Relaxed surfaces of Ca4Te3Zn2 (P-3m1)

Miller indices refer to the conventional cell with roughly a = 4.5 Å, c = 14.7 Å. A slab's termination, or an adsorbate's site, needn't be the most stable one. Unless it was free, the lattice is the bulk crystal's, which may come from another functional.

A (01-13) slab (16 Ca, 12 Te and 8 Zn atoms), relaxed in r2SCAN+rVV10:
36
Lattice="4.4374 0 0 -2.2187 18.9625 0 0 0 25.1904" pbc="T T F"
Te 2.219 2.366 7.734
Te 0 16.82 7.705
Ca 0 0.087 7.929
Zn 2.219 7.002 7.937
Te 0 12.338 7.935
Ca 0 4.554 8.044
Ca 2.219 14.565 7.987
Ca 2.219 10.204 8.493
Zn 0 7.723 8.639
Zn 0 9.168 10.663
Ca 0 16.804 10.91
Te 0 0.074 11.022
Ca 2.219 2.289 10.973
Ca 2.219 6.775 10.988
Te 0 4.498 11.115
Te 2.219 14.587 11.063
Ca 0 12.306 11.25
Zn 2.219 9.914 11.608
Zn 2.219 11.385 13.582
Ca 0 8.993 13.94
Te 2.219 6.712 14.127
Te 0 16.801 14.076
Ca 0 0.047 14.218
Te 2.219 2.263 14.169
Ca 2.219 14.524 14.203
Ca 0 4.495 14.281
Zn 0 12.131 14.528
Zn 0 13.576 16.551
Ca 2.219 11.095 16.697
Ca 0 16.745 17.146
Ca 2.219 6.734 17.203
Ca 2.219 2.249 17.262
Te 0 8.961 17.256
Zn 2.219 14.297 17.253
Te 0 4.479 17.486
Te 2.219 18.933 17.456

A (01-12) slab (16 Ca, 12 Te and 8 Zn atoms), relaxed in r2SCAN+rVV10:
36
Lattice="4.4374 0 0 0 16.9037 0 0 0 27.5699" pbc="T T F"
Te 0 12.726 7.751
Zn 0 8.183 7.931
Ca 2.219 10.585 8.091
Ca 2.219 14.899 8.249
Te 0 0.23 8.381
Ca 2.219 2.378 8.988
Te 0 4.621 9.18
Ca 2.219 6.718 9.872
Zn 0 9.201 10.143
Zn 2.219 9.737 11.026
Ca 0 12.151 11.075
Te 2.219 14.367 11.293
Ca 0 16.574 11.544
Te 2.219 1.827 12.038
Ca 0 4.007 12.377
Te 2.219 6.135 12.916
Ca 0 8.383 13.15
Zn 2.219 10.736 13.299
Zn 0 11.409 14.271
Ca 2.219 13.763 14.42
Te 0 16.011 14.654
Ca 2.219 1.235 15.193
Te 0 3.415 15.532
Ca 2.219 5.572 16.026
Te 0 7.779 16.277
Ca 2.219 9.995 16.495
Zn 0 12.409 16.543
Zn 2.219 12.945 17.427
Ca 0 15.428 17.698
Te 2.219 0.621 18.39
Ca 0 2.864 18.582
Te 2.219 5.012 19.189
Ca 0 7.247 19.321
Ca 0 11.56 19.479
Zn 2.219 13.963 19.639
Te 2.219 9.42 19.819

A (01-11) slab (12 Ca, 9 Te and 6 Zn atoms), relaxed in r2SCAN+rVV10:
27
Lattice="4.4374 0 0 -2.2187 15.5381 0 0 0 27.1559" pbc="T T F"
Ca 0 9.46 8.018
Te 2.219 11.548 8.094
Ca 0 13.581 9.105
Zn 2.219 7.811 9.537
Te 0 0.125 9.705
Zn 0 7.962 10.602
Ca 2.219 2.11 10.717
Ca 2.219 10.249 11.308
Te 0 4.182 11.397
Te 0 12.402 11.928
Ca 2.219 6.216 12.302
Ca 2.219 14.444 12.758
Zn 0 8.52 12.999
Te 2.219 0.95 13.578
Zn 2.219 8.919 14.156
Ca 0 2.995 14.398
Ca 0 11.223 14.854
Te 2.219 5.037 15.228
Ca 0 7.19 15.848
Te 2.219 13.257 15.759
Ca 0 15.329 16.439
Zn 2.219 9.476 16.554
Te 0 1.776 17.451
Zn 0 9.628 17.619
Ca 2.219 3.857 18.051
Te 0 5.891 19.061
Ca 2.219 7.979 19.138

A (11-28) slab (32 Ca, 24 Te and 16 Zn atoms), relaxed in r2SCAN+rVV10:
72
Lattice="7.6858 0 0 0 23.2748 0 0 0 25.1723" pbc="T T F"
Te 1.462 0.545 7.244
Te 3.967 18.126 7.187
Te 6.398 12.323 7.484
Ca 2.827 21.049 7.497
Ca 5.261 15.282 7.613
Ca 0.114 3.225 7.783
Zn 6.422 6.273 7.893
Zn 1.204 6.282 7.95
Ca 7.592 9.491 7.963
Te 0.093 16.393 8.744
Ca 6.357 19.242 8.798
Te 5.273 22.208 8.761
Ca 3.786 1.686 8.985
Te 2.541 10.538 9.041
Zn 5.098 4.612 9.116
Zn 2.634 4.669 9.144
Ca 1.134 13.416 9.071
Ca 3.793 7.654 9.412
Ca 2.634 17.632 10.019
Ca 0.107 0.103 10.141
Te 1.293 20.452 10.07
Ca 5.105 11.855 10.334
Te 3.794 14.705 10.251
Zn 6.417 3.029 10.529
Zn 1.29 3.099 10.638
Te 6.36 8.963 10.709
Ca 0.015 6.054 10.821
Ca 6.447 15.961 11.589
Te 5.145 18.829 11.578
Ca 3.843 21.748 11.612
Te 7.641 13.06 11.897
Zn 2.593 1.452 11.95
Zn 5.081 1.472 11.977
Ca 1.307 10.216 11.98
Ca 3.835 4.442 12.174
Te 2.524 7.34 12.24
Te 1.319 17.213 12.932
Ca 0.008 20.111 12.998
Ca 2.536 14.337 13.193
Zn 1.249 23.102 13.222
Zn 6.448 23.081 13.195
Te 3.888 11.494 13.275
Ca 0 2.805 13.56
Te 6.384 5.724 13.595
Ca 5.082 8.592 13.583
Ca 3.828 18.499 14.352
Te 5.169 15.59 14.463
Zn 2.553 21.455 14.535
Zn 5.112 21.524 14.643
Ca 6.424 12.698 14.839
Te 0.048 9.849 14.921
Ca 3.735 1.176 15.032
Te 2.55 4.102 15.102
Ca 1.208 6.921 15.153
Ca 0.05 16.899 15.76
Zn 1.209 19.884 16.028
Ca 2.709 11.137 16.101
Te 1.302 14.015 16.132
Zn 6.431 19.941 16.056
Ca 0.057 22.868 16.188
Te 6.256 2.345 16.412
Ca 5.172 5.311 16.375
Te 3.75 8.16 16.428
Ca 3.937 15.062 17.209
Zn 2.639 18.271 17.222
Zn 5.107 18.281 17.28
Ca 3.729 21.329 17.389
Ca 6.267 9.271 17.559
Ca 1.016 3.505 17.675
Te 5.131 12.231 17.688
Te 2.381 0.734 17.928
Te 7.562 6.427 17.985
